Relaxed surfaces of CuFe2O4 (Imma)

Miller indices refer to the conventional cell with roughly a = 5.8 Å, b = 5.7 Å, c = 8.8 Å. A slab's termination, or an adsorbate's site, needn't be the most stable one. Unless it was free, the lattice is the bulk crystal's, which may come from another functional.

A (013) slab with OH added as an adsorbate (12 Cu, 24 Fe, 1 H and 49 O atoms, net moment 13 μB), relaxed in r2SCAN with the first 27 atoms held:
86
Lattice="10.1044 0 0 3.2955 11.0606 0 0 0 22.0044" pbc="T T F"
O 7.119 2.506 6.32
O 8.283 5.327 6.527
O 8.324 8.582 6.452
Cu 8.23 1.09 6.634
O 10.11 10.889 6.553
O 3.115 5.04 6.675
O 5.038 10.448 6.708
O 2.463 2.298 6.875
O 3.999 7.711 6.872
Cu 5.735 1.32 7.046
Fe 6.807 9.764 6.988
Fe 4.792 4.484 7.121
Cu 7.447 6.872 7.096
Fe 8.243 3.726 7.247
Fe 1.064 1.152 7.276
O 10.033 2.916 7.263
Fe 2.402 6.767 7.347
O 11.633 8.532 7.34
Fe 9.864 9.219 7.302
Fe 3.447 9.438 7.314
Fe 1.595 4 7.366
O 9.433 0.158 7.695
O 4.402 0.115 7.819
O 5.973 5.669 7.808
O 10.929 5.744 7.787
O 4.976 2.84 7.947
O 6.509 8.301 8.119
Cu 3.348 1.955 8.602
Cu 4.908 7.421 8.659
O 7.552 3.715 9.089
O 1.652 1.067 9.154
O 2.314 3.813 9.186
O 3.214 6.601 9.189
O 9.178 9.242 9.198
O 3.958 9.33 9.182
O 6.733 0.968 9.334
O 8.28 6.558 9.288
Fe 8.515 0.47 9.393
Fe 10.028 6.008 9.364
Fe 6.668 5.477 9.67
Fe 8.359 10.994 9.702
Cu 0.855 2.718 9.825
Fe 5.882 2.712 9.761
Cu 12.537 8.283 9.777
Fe 7.459 8.231 9.895
O 5.056 4.474 10.187
O 6.727 10.03 10.245
Fe 4.964 10.54 10.182
Fe 3.279 5.014 10.257
O 4.256 1.706 10.361
O 9.396 1.748 10.425
O 10.085 4.386 10.358
O 10.97 7.297 10.39
O 11.84 9.969 10.391
O 5.808 7.201 10.463
Cu 8.445 3.405 10.925
Cu 10.002 8.967 10.99
O 7.565 5.034 11.421
O 6.776 2.556 11.575
O 9.119 10.674 11.624
O 2.329 5.315 11.81
O 8.155 8.056 11.753
O 4.07 10.765 11.794
O 1.715 2.554 12.055
Fe 3.56 2.055 12.212
Fe 10.826 4.295 12.213
Fe 12.551 9.74 12.199
Fe 11.605 7.009 12.254
Fe 5.222 7.533 12.332
O 3.359 7.954 12.303
Fe 6.882 0.907 12.368
Cu 6.036 4.305 12.433
Fe 10.185 1.502 12.527
Cu 7.591 9.817 12.459
Fe 8.146 6.392 12.59
O 9.325 3.198 12.709
O 10.97 8.739 12.669
O 9.99 5.981 12.833
O 8.532 0.383 12.881
O 4.591 3.286 12.954
O 3.668 0.435 13.107
O 6.218 6.157 13.146
O 5.987 9.03 13.106
Cu 5.272 10.649 13.579
O 0.914 1.002 14.263
H 0.307 0.736 14.959

A (013) slab with O added as an adsorbate (12 Cu, 24 Fe and 49 O atoms, net moment 12 μB), relaxed in r2SCAN with the first 27 atoms held:
85
Lattice="10.1044 0 0 3.2955 11.0606 0 0 0 22.0044" pbc="T T F"
O 7.119 2.506 6.32
O 8.283 5.327 6.527
O 8.324 8.582 6.452
Cu 8.23 1.09 6.634
O 10.11 10.889 6.553
O 3.115 5.04 6.675
O 5.038 10.448 6.708
O 2.463 2.298 6.875
O 3.999 7.711 6.872
Cu 5.735 1.32 7.046
Fe 6.807 9.764 6.988
Fe 4.792 4.484 7.121
Cu 7.447 6.872 7.096
Fe 8.243 3.726 7.247
Fe 1.064 1.152 7.276
O 10.033 2.916 7.263
Fe 2.402 6.767 7.347
O 11.633 8.532 7.34
Fe 9.864 9.219 7.302
Fe 3.447 9.438 7.314
Fe 1.595 4 7.366
O 9.433 0.158 7.695
O 4.402 0.115 7.819
O 5.973 5.669 7.808
O 10.929 5.744 7.787
O 4.976 2.84 7.947
O 6.509 8.301 8.119
Cu 3.346 1.951 8.599
Cu 4.911 7.412 8.649
O 7.524 3.722 9.125
O 1.622 1.091 9.161
O 2.34 3.796 9.173
O 3.211 6.612 9.187
O 9.175 9.234 9.183
O 3.963 9.334 9.179
O 6.706 0.978 9.346
O 8.279 6.536 9.33
Fe 8.476 0.474 9.357
Fe 10.045 6.024 9.368
Fe 6.676 5.458 9.711
Fe 8.347 10.981 9.703
Fe 5.871 2.705 9.81
Cu 0.827 2.775 9.772
Cu 12.546 8.301 9.779
Fe 7.457 8.217 9.906
O 5.044 4.47 10.185
Fe 3.281 5.019 10.236
O 6.71 10.029 10.242
Fe 4.953 10.55 10.151
O 4.214 1.686 10.363
O 9.356 1.796 10.373
O 10.221 4.463 10.381
O 10.987 7.319 10.401
O 11.873 10.008 10.395
O 5.784 7.213 10.466
Cu 8.375 3.464 10.922
Cu 10.015 8.941 10.967
O 7.44 5.063 11.533
O 9.157 10.6 11.591
O 6.534 2.497 11.7
O 8.167 8.002 11.744
O 2.402 5.306 11.823
O 4.02 10.805 11.818
Fe 9.976 1.562 12.24
Fe 3.567 2.033 12.221
O 1.665 2.421 12.215
Fe 10.892 4.275 12.215
O 3.321 8.013 12.235
Fe 12.454 9.763 12.225
Fe 11.661 6.998 12.257
Fe 5.149 7.617 12.258
Cu 5.893 4.239 12.441
Fe 6.761 0.876 12.473
Cu 7.696 9.719 12.512
Fe 8.326 6.336 12.612
O 9.301 3.244 12.664
O 10.945 8.718 12.695
O 8.495 0.436 12.885
O 10.139 5.95 12.88
Cu 5.513 10.883 12.92
O 4.373 3.38 12.991
O 5.974 9.055 13.042
O 3.92 0.442 13.195
O 5.678 6.036 13.255
O 6.943 6.276 13.901

A (013) slab with OH added as an adsorbate (12 Cu, 24 Fe, 1 H and 49 O atoms, net moment 13 μB), relaxed in r2SCAN with the first 27 atoms held:
86
Lattice="10.1044 0 0 3.2955 11.0606 0 0 0 22.0044" pbc="T T F"
O 7.119 2.506 6.32
O 8.283 5.327 6.527
O 8.324 8.582 6.452
Cu 8.23 1.09 6.634
O 10.11 10.889 6.553
O 3.115 5.04 6.675
O 5.038 10.448 6.708
O 2.463 2.298 6.875
O 3.999 7.711 6.872
Cu 5.735 1.32 7.046
Fe 6.807 9.764 6.988
Fe 4.792 4.484 7.121
Cu 7.447 6.872 7.096
Fe 8.243 3.726 7.247
Fe 1.064 1.152 7.276
O 10.033 2.916 7.263
Fe 2.402 6.767 7.347
O 11.633 8.532 7.34
Fe 9.864 9.219 7.302
Fe 3.447 9.438 7.314
Fe 1.595 4 7.366
O 9.433 0.158 7.695
O 4.402 0.115 7.819
O 5.973 5.669 7.808
O 10.929 5.744 7.787
O 4.976 2.84 7.947
O 6.509 8.301 8.119
Cu 3.36 1.95 8.596
Cu 4.912 7.411 8.657
O 7.542 3.723 9.09
O 1.65 1.087 9.152
O 2.311 3.812 9.193
O 3.212 6.593 9.194
O 9.189 9.247 9.195
O 3.96 9.314 9.171
O 6.718 0.977 9.3
O 8.283 6.56 9.294
Fe 8.469 0.426 9.367
Fe 10.03 6.009 9.369
Fe 6.657 5.483 9.666
Cu 0.827 2.747 9.77
Fe 5.881 2.701 9.809
Cu 12.545 8.269 9.79
Fe 8.393 10.992 9.753
Fe 7.469 8.233 9.9
Fe 4.986 10.526 10.111
O 5.053 4.484 10.163
O 6.743 10.035 10.241
Fe 3.28 5.007 10.271
O 4.241 1.709 10.373
O 9.367 1.753 10.357
O 10.076 4.382 10.368
O 10.96 7.303 10.404
O 11.872 9.96 10.399
O 5.813 7.214 10.462
Cu 8.385 3.425 10.906
Cu 10.014 8.977 10.997
O 7.549 5.048 11.43
O 6.742 2.541 11.606
O 9.198 10.679 11.629
O 4.049 10.768 11.743
O 2.287 5.283 11.803
O 8.169 8.044 11.767
Fe 10.006 1.519 12.226
Fe 3.568 2.1 12.216
O 1.651 2.44 12.213
Fe 10.798 4.283 12.244
Fe 12.521 9.703 12.233
Fe 11.6 6.987 12.265
Fe 5.241 7.572 12.334
O 3.37 7.947 12.286
Cu 6.012 4.312 12.439
Cu 7.723 9.807 12.531
Fe 8.141 6.388 12.608
Fe 6.85 0.929 12.671
O 9.276 3.201 12.677
O 10.966 8.707 12.699
O 8.624 0.374 12.862
O 4.417 3.485 12.855
O 9.981 5.961 12.853
Cu 5.479 10.906 12.902
O 6.002 9.099 13.035
O 6.225 6.201 13.146
O 3.836 0.515 13.213
O 6.294 1.208 14.356
H 5.332 1.192 14.452

A (013) slab with O added as an adsorbate (12 Cu, 24 Fe and 49 O atoms, net moment 14 μB), relaxed in r2SCAN with the first 27 atoms held:
85
Lattice="10.1044 0 0 3.2955 11.0606 0 0 0 22.0044" pbc="T T F"
O 7.119 2.506 6.32
O 8.283 5.327 6.527
O 8.324 8.582 6.452
Cu 8.23 1.09 6.634
O 10.11 10.889 6.553
O 3.115 5.04 6.675
O 5.038 10.448 6.708
O 2.463 2.298 6.875
O 3.999 7.711 6.872
Cu 5.735 1.32 7.046
Fe 6.807 9.764 6.988
Fe 4.792 4.484 7.121
Cu 7.447 6.872 7.096
Fe 8.243 3.726 7.247
Fe 1.064 1.152 7.276
O 10.033 2.916 7.263
Fe 2.402 6.767 7.347
O 11.633 8.532 7.34
Fe 9.864 9.219 7.302
Fe 3.447 9.438 7.314
Fe 1.595 4 7.366
O 9.433 0.158 7.695
O 4.402 0.115 7.819
O 5.973 5.669 7.808
O 10.929 5.744 7.787
O 4.976 2.84 7.947
O 6.509 8.301 8.119
Cu 3.359 1.949 8.597
Cu 4.913 7.412 8.66
O 1.65 1.081 9.15
O 7.542 3.723 9.09
O 2.319 3.806 9.19
O 3.22 6.588 9.195
O 3.94 9.317 9.177
O 9.188 9.254 9.211
O 6.717 0.977 9.316
O 8.286 6.564 9.289
Fe 8.465 0.413 9.368
Fe 10.03 6.001 9.368
Fe 6.665 5.485 9.667
Cu 0.832 2.74 9.769
Fe 5.871 2.711 9.802
Cu 12.536 8.258 9.789
Fe 8.378 11.008 9.761
Fe 7.469 8.237 9.893
Fe 4.982 10.523 10.111
O 5.058 4.491 10.151
O 6.74 10.037 10.241
Fe 3.283 4.997 10.276
O 4.238 1.712 10.379
O 9.362 1.742 10.354
O 10.101 4.381 10.361
O 10.974 7.273 10.401
O 11.808 9.93 10.405
O 5.82 7.219 10.469
Cu 8.389 3.432 10.894
Cu 10 8.978 11.008
O 7.553 5.059 11.422
O 6.721 2.557 11.611
O 9.188 10.72 11.664
O 4.012 10.758 11.721
O 2.29 5.281 11.807
O 8.226 8.069 11.75
Fe 10.01 1.521 12.224
O 1.65 2.434 12.216
Fe 10.804 4.272 12.237
Fe 12.513 9.689 12.243
Fe 3.583 2.084 12.262
Fe 11.598 6.973 12.258
Fe 5.233 7.561 12.337
O 3.36 7.942 12.301
Cu 6.007 4.321 12.436
Cu 7.719 9.82 12.548
Fe 6.894 0.963 12.581
Fe 8.15 6.398 12.596
O 9.272 3.2 12.663
O 10.949 8.701 12.689
O 4.379 3.537 12.807
O 9.982 5.956 12.848
O 8.617 0.369 12.875
Cu 5.434 10.876 12.896
O 6.002 9.08 13.028
O 6.244 6.209 13.149
O 3.776 0.483 13.212
O 6.298 1.311 14.017

A (013) slab (12 Cu, 24 Fe and 48 O atoms, net moment 12 μB), relaxed in r2SCAN with the first 27 atoms held:
84
Lattice="10.1044 0 0 3.2955 11.0606 0 0 0 22.0044" pbc="T T F"
O 7.119 2.506 6.32
O 8.283 5.327 6.527
O 8.324 8.582 6.452
Cu 8.23 1.09 6.634
O 10.11 10.889 6.553
O 3.115 5.04 6.675
O 5.038 10.448 6.708
O 2.463 2.298 6.875
O 3.999 7.711 6.872
Cu 5.735 1.32 7.046
Fe 6.807 9.764 6.988
Fe 4.792 4.484 7.121
Cu 7.447 6.872 7.096
Fe 8.243 3.726 7.247
Fe 1.064 1.152 7.276
O 10.033 2.916 7.263
Fe 2.402 6.767 7.347
O 11.633 8.532 7.34
Fe 9.864 9.219 7.302
Fe 3.447 9.438 7.314
Fe 1.595 4 7.366
O 9.433 0.158 7.695
O 4.402 0.115 7.819
O 5.973 5.669 7.808
O 10.929 5.744 7.787
O 4.976 2.84 7.947
O 6.509 8.301 8.119
Cu 3.349 1.955 8.599
Cu 4.908 7.413 8.656
O 7.511 3.705 9.095
O 1.632 1.089 9.159
O 2.344 3.806 9.18
O 3.205 6.606 9.197
O 9.177 9.238 9.188
O 3.964 9.331 9.178
O 8.28 6.549 9.316
Fe 8.481 0.447 9.364
O 6.715 0.973 9.363
Fe 10.042 6.027 9.368
Fe 6.669 5.453 9.674
Fe 8.35 10.984 9.701
Fe 5.867 2.707 9.822
Cu 0.842 2.77 9.777
Cu 12.553 8.291 9.797
Fe 7.447 8.216 9.899
Fe 4.962 10.545 10.147
O 5.038 4.478 10.185
O 6.72 10.032 10.242
Fe 3.268 5.023 10.271
O 4.217 1.7 10.368
O 9.369 1.775 10.369
O 10.21 4.454 10.363
O 10.975 7.326 10.41
O 11.893 9.993 10.42
O 5.793 7.214 10.46
Cu 8.386 3.413 10.88
Cu 10.015 8.945 10.981
O 7.512 5.008 11.434
O 9.169 10.599 11.595
O 6.523 2.496 11.716
O 2.326 5.31 11.838
O 8.133 8.018 11.77
O 4.043 10.8 11.812
Fe 9.997 1.549 12.243
Fe 3.601 2.12 12.236
O 1.67 2.43 12.227
Fe 10.807 4.295 12.216
Fe 12.513 9.714 12.245
Fe 11.602 6.992 12.278
Fe 5.235 7.578 12.332
O 3.364 7.977 12.297
Cu 5.969 4.32 12.448
Fe 6.812 0.87 12.454
Cu 7.7 9.764 12.514
Fe 8.13 6.352 12.592
O 9.28 3.209 12.676
O 10.959 8.72 12.713
O 9.982 5.967 12.845
O 8.533 0.409 12.894
Cu 5.528 10.947 12.911
O 4.396 3.509 12.965
O 5.982 9.116 13.048
O 3.936 0.505 13.187
O 6.191 6.198 13.153

A (013) slab with O2H added as an adsorbate (12 Cu, 24 Fe, 1 H and 50 O atoms, net moment 13 μB), relaxed in r2SCAN with the first 27 atoms held:
87
Lattice="10.1044 0 0 3.2955 11.0606 0 0 0 22.0044" pbc="T T F"
O 7.119 2.506 6.32
O 8.283 5.327 6.527
O 8.324 8.582 6.452
Cu 8.23 1.09 6.634
O 10.11 10.889 6.553
O 3.115 5.04 6.675
O 5.038 10.448 6.708
O 2.463 2.298 6.875
O 3.999 7.711 6.872
Cu 5.735 1.32 7.046
Fe 6.807 9.764 6.988
Fe 4.792 4.484 7.121
Cu 7.447 6.872 7.096
Fe 8.243 3.726 7.247
Fe 1.064 1.152 7.276
O 10.033 2.916 7.263
Fe 2.402 6.767 7.347
O 11.633 8.532 7.34
Fe 9.864 9.219 7.302
Fe 3.447 9.438 7.314
Fe 1.595 4 7.366
O 9.433 0.158 7.695
O 4.402 0.115 7.819
O 5.973 5.669 7.808
O 10.929 5.744 7.787
O 4.976 2.84 7.947
O 6.509 8.301 8.119
Cu 3.356 1.951 8.589
Cu 4.911 7.413 8.652
O 7.506 3.705 9.097
O 1.645 1.087 9.151
O 2.347 3.807 9.174
O 3.211 6.605 9.189
O 9.185 9.24 9.2
O 3.964 9.324 9.172
O 6.706 0.976 9.347
O 8.277 6.546 9.31
Fe 8.468 0.439 9.364
Fe 10.041 6.033 9.365
Fe 6.663 5.452 9.673
Fe 8.378 10.974 9.734
Cu 0.842 2.767 9.76
Cu 12.549 8.284 9.785
Fe 5.891 2.695 9.857
Fe 7.454 8.215 9.898
Fe 4.976 10.536 10.124
O 5.037 4.463 10.247
O 6.733 10.029 10.248
O 9.372 1.77 10.344
O 10.201 4.45 10.347
Fe 3.268 5.028 10.252
O 4.209 1.702 10.368
O 10.98 7.318 10.412
O 11.874 9.972 10.395
O 5.801 7.204 10.457
Cu 8.392 3.401 10.879
Cu 10.017 8.965 11.007
O 7.541 5.014 11.428
O 9.176 10.642 11.642
O 6.539 2.497 11.728
O 2.352 5.274 11.842
O 8.158 8.026 11.764
O 4.039 10.771 11.769
O 1.679 2.443 12.147
Fe 9.998 1.521 12.212
Fe 3.543 2.065 12.157
Fe 10.802 4.295 12.195
Fe 12.505 9.712 12.224
Fe 11.634 6.984 12.267
Fe 5.237 7.553 12.326
O 3.371 7.95 12.281
Cu 6.033 4.329 12.453
Cu 7.692 9.783 12.511
Fe 8.157 6.365 12.588
Fe 6.79 0.906 12.655
O 9.304 3.192 12.665
O 10.972 8.701 12.714
O 8.57 0.388 12.826
O 10.001 5.962 12.831
Cu 5.464 10.875 12.939
O 4.449 3.45 13.147
O 6.208 6.174 13.146
O 6 9.071 13.051
O 3.845 0.53 13.153
H 4.787 2.997 13.957
O 6.445 1.111 14.529
O 5.686 1.995 15.077
